Relaxed surfaces of AlGaCu6 (P-6m2)

Miller indices refer to the conventional cell with roughly a = 5.2 Å, c = 4.2 Å. A slab's termination, or an adsorbate's site, needn't be the most stable one. Unless it was free, the lattice is the bulk crystal's, which may come from another functional.

A (0001) slab (2 Al, 12 Cu and 2 Ga atoms), relaxed in RPBE with the first 8 atoms held:
16
Lattice="5.3009 0 0 -2.6504 4.5907 0 0 0 20.5578" pbc="T T F"
Ga 2.65 1.53 5.616
Cu 0 1.536 5.826
Cu -1.32 3.823 5.826
Cu 1.32 3.823 5.826
Cu 1.312 0.757 7.959
Cu 3.989 0.757 7.959
Al 0 3.06 7.959
Cu 2.65 3.076 7.959
Cu 0 1.531 10.11
Ga 2.65 1.53 10.098
Cu -1.324 3.825 10.11
Cu 1.324 3.825 10.11
Cu 1.323 0.764 12.265
Cu 3.978 0.764 12.265
Al 0 3.06 12.332
Cu 2.65 3.063 12.265

A (0001) slab with H added as an adsorbate (2 Al, 12 Cu, 2 Ga and 1 H atoms), relaxed in RPBE with the first 8 atoms held:
17
Lattice="5.3009 0 0 -2.6504 4.5907 0 0 0 20.5578" pbc="T T F"
Ga 2.65 1.53 5.616
Cu 0 1.536 5.826
Cu -1.32 3.823 5.826
Cu 1.32 3.823 5.826
Cu 1.312 0.757 7.959
Cu 3.989 0.757 7.959
Al 0 3.06 7.959
Cu 2.65 3.076 7.959
Cu 0 1.525 10.128
Ga 2.651 1.53 10.059
Cu -1.33 3.828 10.127
Cu 1.33 3.828 10.128
Cu 1.317 0.76 12.314
Cu 3.985 0.76 12.315
Al 0 3.06 12.267
Cu 2.651 3.07 12.314
H 2.651 1.53 13.15

A (0001) slab with H added as an adsorbate (2 Al, 12 Cu, 2 Ga and 1 H atoms), relaxed in RPBE with the first 8 atoms held:
17
Lattice="5.3009 0 0 -2.6504 4.5907 0 0 0 20.5578" pbc="T T F"
Al 0 3.06 5.742
Cu 1.322 0.763 5.795
Cu 3.979 0.763 5.795
Cu 2.65 3.064 5.795
Cu 0 1.528 7.959
Ga 2.65 1.53 7.959
Cu -1.327 3.827 7.959
Cu 1.327 3.827 7.959
Cu 1.309 0.756 10.131
Cu 3.991 0.756 10.131
Al 0 3.06 10.072
Cu 2.65 3.079 10.131
Cu 0 1.535 12.293
Ga 2.65 1.53 12.327
Cu -1.321 3.823 12.293
Cu 1.321 3.823 12.293
H 0 3.06 13.169

A (0001) slab with H added as an adsorbate (2 Al, 12 Cu, 2 Ga and 1 H atoms), relaxed in RPBE with the first 8 atoms held:
17
Lattice="5.3009 0 0 -2.6504 4.5907 0 0 0 20.5578" pbc="T T F"
Ga 2.65 1.53 5.616
Cu 0 1.536 5.826
Cu -1.32 3.823 5.826
Cu 1.32 3.823 5.826
Cu 1.312 0.757 7.959
Cu 3.989 0.757 7.959
Al 0 3.06 7.959
Cu 2.65 3.076 7.959
Cu -0.015 1.539 10.099
Ga 2.647 1.528 10.076
Cu -1.325 3.807 10.099
Cu 1.346 3.837 10.145
Cu 1.296 0.747 12.178
Cu 3.952 0.73 12.32
Al -0.015 3.051 12.285
Cu 2.609 3.056 12.32
H 3.814 2.201 13.232

A (0001) slab with CH3 added as an adsorbate (2 Al, 1 C, 12 Cu, 2 Ga and 3 H atoms), relaxed in RPBE with the first 8 atoms held:
20
Lattice="5.3009 0 0 -2.6504 4.5907 0 0 0 20.5578" pbc="T T F"
Ga 2.65 1.53 5.616
Cu 0 1.536 5.826
Cu -1.32 3.823 5.826
Cu 1.32 3.823 5.826
Cu 1.312 0.757 7.959
Cu 3.989 0.757 7.959
Al 0 3.06 7.959
Cu 2.65 3.076 7.959
Ga 2.651 1.531 10.045
Cu 0.001 1.549 10.101
Cu -1.309 3.816 10.103
Cu 1.308 3.817 10.103
Cu 1.33 0.771 12.135
Cu 3.974 0.77 12.136
Cu 2.651 3.057 12.137
Al 0.002 3.063 12.645
C -0.004 3.068 14.686
H -0.296 2.078 15.065
H 0.998 3.313 15.067
H -0.719 3.815 15.061
